Relaxed surfaces of B6MoO12 (R-3)

Miller indices refer to the conventional cell with roughly a = 11.1 Å, c = 5.7 Å. A slab's termination, or an adsorbate's site, needn't be the most stable one. Unless it was free, the lattice is the bulk crystal's, which may come from another functional.

A (4-1-32) slab (36 B, 6 Mo and 72 O atoms), relaxed in r2SCAN with the first 42 atoms held:
114
Lattice="6.6405 0 0 3.2973 15.5514 0 0 0 26.4292" pbc="T T F"
O 3.103 0.085 11.178
B 7.005 14.408 11.163
O 4.339 13.502 11.364
B 3.735 14.731 11.378
B 3.419 1.323 11.643
O 4.722 1.743 11.655
B 4.382 5.433 11.921
O 2.422 2.161 12.037
O 2.936 7.857 11.951
O 6.552 3.135 12.131
Mo 1.649 3.874 12.243
O 5.758 9.441 12.17
O 7.477 13.859 12.315
O 3.386 4.614 12.354
O 7.516 5.588 12.448
O 3.658 15.443 12.534
B 5.556 2.316 12.564
O 5.215 6.006 12.831
B 6.519 6.426 12.842
B 2.86 8.569 13.107
O 2.256 9.798 13.122
O 6.835 7.664 13.307
B 6.231 8.893 13.322
B 2.572 11.036 13.587
O 3.875 11.456 13.599
O 5.432 2.019 13.895
B 3.535 15.146 13.865
O 8.216 11.874 13.981
O 1.613 3.602 14.114
O 5.705 12.848 14.075
Mo 7.442 13.587 14.187
O 3.333 8.021 14.259
O 9.179 14.327 14.298
O 6.668 15.301 14.392
O 6.154 9.604 14.478
B 4.709 12.028 14.508
O 1.071 0.167 14.774
B 2.374 0.587 14.786
B 5.356 2.731 15.051
O 4.752 3.959 15.066
O 2.69 1.825 15.251
B 2.086 3.054 15.266
O 4.191 12.254 7.104
O 3.99 14.629 7.135
B 4.806 13.487 7.358
O 6.093 13.66 7.728
O 5.698 1.627 8.044
O 8.177 14.678 8.22
O 1.469 3.356 8.295
B 3.517 11.94 8.252
Mo 6.514 0.072 8.462
B 2.133 2.23 8.513
O 3.489 2.018 8.586
B 4.737 2.522 8.63
O 2.662 10.936 8.591
B 7.038 14.039 8.648
O 1.441 1.018 8.681
O 3.223 4.91 8.759
O 7.581 5.692 8.829
B 1.848 4.587 9.035
O 5.164 3.654 9.192
O 3.768 12.94 9.2
B 7.797 6.922 9.314
O 6.722 7.833 9.398
O 5.599 10.676 9.409
B 4.306 4.72 9.518
O 2.379 7.385 9.695
B 8.908 10.791 9.937
O 6.97 13.702 9.971
O 4.312 8.598 10.187
Mo 6.053 9.313 10.288
O 7.909 9.988 10.339
O 9.758 15.297 10.261
O 1.715 4.156 10.47
B 3.72 12.604 10.528
O 4.663 5.519 10.579
B 3.179 7.957 10.61
O 2.979 11.53 10.895
O 6.112 5.932 15.534
B 5.911 9.504 15.819
O 4.427 11.942 15.85
B 5.371 4.858 15.901
O 7.376 13.305 15.96
O 7.822 7.473 16.09
Mo 3.038 8.148 16.141
O 5.974 2.164 16.168
O 4.778 8.864 16.243
O 2.121 3.759 16.458
B 6.823 6.671 16.492
O 6.712 10.076 16.734
B 4.785 12.742 16.912
O 3.492 6.786 17.02
O 2.369 9.629 17.031
B 7.934 10.54 17.115
O 5.322 4.521 17.229
O 3.926 13.808 17.237
B 7.242 12.875 17.394
O 8.15 11.769 17.6
O 4.353 0.893 17.748
O 5.868 12.552 17.67
B 2.052 3.422 17.781
O 6.429 6.526 17.838
B 4.353 14.94 17.799
O 5.602 15.444 17.844
B 6.957 15.232 17.916
Mo 5.92 1.838 17.967
O 7.622 14.105 18.134
O 0.914 2.784 18.209
B 5.573 5.521 18.177
O 0.096 0.283 18.385
O 2.997 3.802 18.701
B 4.285 3.975 19.071
O 5.101 2.832 19.294
O 4.9 5.208 19.325

A (40-41) slab (30 B, 5 Mo and 60 O atoms), relaxed in r2SCAN:
95
Lattice="9.9417 0 0 3.839 9.1706 0 0 0 26.9668" pbc="T T F"
O 10.409 6.335 7.62
O 6.943 5.189 7.728
O 7.55 1.196 8.503
B 6.454 4.427 8.547
O 5.306 0.554 8.65
O 9.426 2.529 8.743
B 6.635 0.236 8.807
O 8.31 7.564 9.073
B 8.13 8.95 9.141
Mo 9.865 6.563 9.185
B 8.581 1.614 9.275
B 10.141 3.545 9.272
O 10.864 8.216 9.346
O 5.928 3.662 9.456
O 9.515 4.74 9.485
O 1.529 3.369 9.571
O 3.228 0.391 9.734
O 12.059 5.651 9.899
B 2.411 4.287 10.036
O 4.105 6.961 10.153
O 8.811 1.179 10.552
O 3.567 3.897 10.649
B 2.936 6.508 10.662
B 5.307 6.755 10.795
B 6.317 9.065 10.775
O 6.24 7.706 10.895
O 9.852 6.686 11.234
O 5.284 1.787 11.349
Mo 5.346 3.65 11.313
O 5.581 5.53 11.319
O 1.868 0.678 11.706
B 5.809 0.599 11.802
B 8.395 0.815 11.784
O 7.158 3.511 11.83
O 12.524 6.841 11.924
B 9.011 7.346 12.029
O 8.8 8.724 11.951
O 7.118 0.495 12.143
O 9.425 3.898 12.31
B 8.141 3.813 12.736
O 11.559 4.832 12.737
O 9.341 0.753 12.766
B 11.685 6.185 12.787
B 10.664 3.807 12.867
O 8.232 6.664 12.931
O 4.808 3.779 13.092
O 1.152 2.647 13.425
Mo 1.132 0.753 13.483
O 4.951 8.03 13.542
O 11.236 6.898 13.875
O 7.813 4.013 14.036
B 5.38 6.87 14.099
O 2.864 0.753 14.201
B 4.359 4.492 14.18
O 4.485 5.845 14.23
B 7.903 6.864 14.231
O 6.619 6.779 14.657
O 5.087 1.011 14.824
B 7.033 3.331 14.938
O 7.244 1.953 15.016
O 3.52 3.836 15.042
O 8.886 7.166 15.137
B 3.81 0.692 15.183
B 6.396 0.908 15.165
O 0.396 0.829 15.26
O 10.463 5.147 15.648
O 10.761 8.89 15.617
O 6.192 3.991 15.732
Mo 10.699 7.027 15.654
O 9.805 2.971 16.072
B 9.727 1.612 16.191
B 10.738 3.922 16.172
B 3.167 4.169 16.305
O 12.477 6.78 16.317
O 3.395 0.327 16.415
O 1.998 3.716 16.814
B 3.691 6.39 16.931
O 3.986 5.026 17.068
O 8.978 1.116 17.233
O 4.574 7.308 17.395
O 6.529 5.937 17.482
O 10.116 7.015 17.511
O 5.181 2.461 17.621
B 5.903 7.132 17.695
B 7.464 9.063 17.692
B 7.914 1.727 17.826
Mo 6.18 4.114 17.781
O 7.735 3.113 17.894
B 5.57 1.271 18.16
O 6.619 8.148 18.224
O 6.9 0.953 18.317
B 9.59 6.25 18.42
O 4.655 0.311 18.464
O 9.102 5.488 19.239
O 5.635 4.342 19.347
